Relaxed point defects in YZrRu2 (P4/mmm)

Each is one defect in a periodic cell, named by the atoms that it adds and removes. Nearby atoms may have rearranged, and its site needn't be the most stable one. Unless it was free, the lattice is the bulk crystal's, which may come from another functional.

Tl in place of one Y atom (Ru24TlY11Zr12), relaxed in r2SCAN:
48
Lattice="6.6161 -3.3081 -6.7243 6.6161 3.3081 6.7243 3.3081 -6.6161 6.7243" pbc="T T T"
Zr 6.616 -3.307 -3.414
Ru 8.276 -4.977 -1.815
Ru 8.281 -1.653 -1.813
Ru 4.951 -1.648 -1.813
Y 9.926 -6.708 0.006
Y 6.615 -6.616 0.002
Y 3.309 -3.308 -0.002
Y 6.618 -3.307 -0.026
Y 9.923 -3.342 -0.001
Tl 0 0 0
Y 6.616 0 0
Y 10.007 -0.01 -0.003
Ru 8.275 -8.277 1.826
Ru 11.574 -8.269 1.828
Ru 4.964 -4.959 1.814
Ru 8.276 -4.973 1.81
Ru 11.576 -4.961 1.81
Ru 8.283 -1.653 1.802
Ru 11.581 -1.655 1.823
Ru 1.646 -1.649 1.822
Ru 4.954 -1.649 1.802
Zr 6.613 -6.611 3.367
Zr 9.924 -6.616 3.372
Zr 13.235 -6.61 3.363
Zr 3.314 -3.31 3.366
Zr 6.622 -3.299 3.351
Zr 9.918 -3.317 3.374
Zr 13.226 -3.306 3.358
Zr 3.305 -0.006 3.361
Zr 6.616 0 3.352
Zr 9.927 -0.005 3.357
Ru 4.959 -4.961 4.901
Ru 8.258 -4.963 4.922
Ru 11.586 -4.967 4.922
Ru 14.894 -4.967 4.902
Ru 4.964 -1.655 4.914
Ru 11.576 -1.657 4.91
Ru 8.264 -1.643 4.914
Ru 4.966 1.653 4.896
Ru 8.266 1.661 4.898
Y 6.533 -6.606 6.727
Y 6.617 -3.274 6.725
Y 6.614 0.092 6.719
Y 9.923 -3.309 6.75
Ru 8.259 -4.963 8.538
Ru 11.589 -4.968 8.538
Ru 8.264 -1.639 8.539
Zr 9.924 -3.309 10.139

Tl in place of one Zr atom (Ru24TlY12Zr11), relaxed in r2SCAN:
48
Lattice="6.6161 -3.3081 -6.7243 6.6161 3.3081 6.7243 3.3081 -6.6161 6.7243" pbc="T T T"
Y 6.617 -3.311 -6.635
Tl 6.616 -3.308 -3.362
Ru 8.319 -5.016 -1.799
Ru 4.91 -1.604 -1.792
Ru 8.322 -1.601 -1.789
Y 6.616 -3.305 -0.089
Y 9.937 -6.625 0.013
Y 9.916 -3.321 -0.011
Y 6.614 0 0.006
Ru 8.221 -8.216 1.799
Ru 11.632 -8.214 1.803
Ru 4.963 -4.96 1.804
Ru 8.261 -4.967 1.798
Ru 11.582 -4.961 1.815
Ru 1.706 -1.704 1.792
Ru 4.963 -1.656 1.799
Ru 8.268 -1.658 1.797
Ru 11.526 -1.707 1.789
Zr 6.618 -3.303 3.326
Zr 9.925 -6.669 3.368
Zr 6.606 -6.608 3.365
Zr 13.242 -6.586 3.368
Zr 3.318 -3.317 3.36
Zr 9.914 -3.338 3.357
Zr 13.231 -3.255 3.357
Zr 3.266 0.006 3.364
Zr 6.616 0 3.362
Zr 9.966 -0.006 3.36
Ru 4.961 -4.964 4.92
Ru 8.265 -4.97 4.903
Ru 11.575 -4.963 4.909
Ru 14.896 -4.958 4.926
Ru 4.963 -1.654 4.899
Ru 8.274 -1.656 4.895
Ru 11.524 -1.71 4.922
Ru 4.964 1.658 4.927
Ru 8.269 1.656 4.925
Y 6.608 -6.604 6.739
Y 13.24 -6.603 6.736
Y 6.629 -3.292 6.704
Y 9.912 -3.324 6.745
Y 13.219 -3.299 6.711
Y 6.618 0 6.719
Y 9.932 -0.012 6.71
Ru 11.577 -4.962 8.55
Ru 8.275 -1.646 8.545
Ru 8.266 -4.96 8.554
Zr 9.923 -3.313 10.122

Tl in place of one Ru atom (Ru23TlY12Zr12), relaxed in r2SCAN:
48
Lattice="6.6161 -3.3081 -6.7243 6.6161 3.3081 6.7243 3.3081 -6.6161 6.7243" pbc="T T T"
Zr 6.547 -3.374 -3.288
Ru 8.267 -4.961 -1.807
Ru 4.964 -1.66 -1.807
Ru 8.274 -1.652 -1.839
Y 9.877 -6.561 -0.056
Y 3.363 -0.052 -0.058
Y 6.612 -6.613 0.005
Y 6.624 -3.302 0.014
Y 9.928 -3.292 0.02
Y 6.632 0.002 0.017
Y 9.916 0.005 0.018
Ru 8.276 -8.267 1.814
Tl 11.584 -8.267 1.786
Ru 4.967 -4.958 1.806
Ru 8.272 -4.956 1.812
Ru 11.584 -4.965 1.815
Ru 4.971 -1.653 1.812
Ru 8.274 -1.65 1.816
Ru 11.579 -1.655 1.816
Ru 1.66 -1.645 1.815
Zr 6.607 -6.613 3.347
Zr 3.317 -3.319 3.345
Zr 6.621 -3.306 3.346
Zr 9.858 -6.539 3.436
Zr 13.309 -6.544 3.437
Zr 9.928 -3.294 3.364
Zr 13.235 -3.306 3.36
Zr 3.387 -0.07 3.435
Zr 6.635 0.004 3.363
Zr 9.914 0.007 3.363
Ru 4.967 -4.96 4.898
Ru 8.271 -4.952 4.92
Ru 11.584 -4.951 4.924
Ru 14.896 -4.953 4.919
Ru 4.975 -1.657 4.92
Ru 11.577 -1.657 4.923
Ru 8.282 -1.646 4.909
Ru 4.969 1.648 4.919
Ru 8.275 1.653 4.91
Y 6.675 -3.256 6.665
Y 9.94 -3.309 6.728
Y 6.624 0.004 6.733
Y 9.926 -0.007 6.726
Y 6.572 3.261 6.666
Ru 8.276 -4.957 8.539
Ru 11.583 -4.958 8.535
Ru 8.279 -1.647 8.535
Zr 9.946 -3.309 10.071
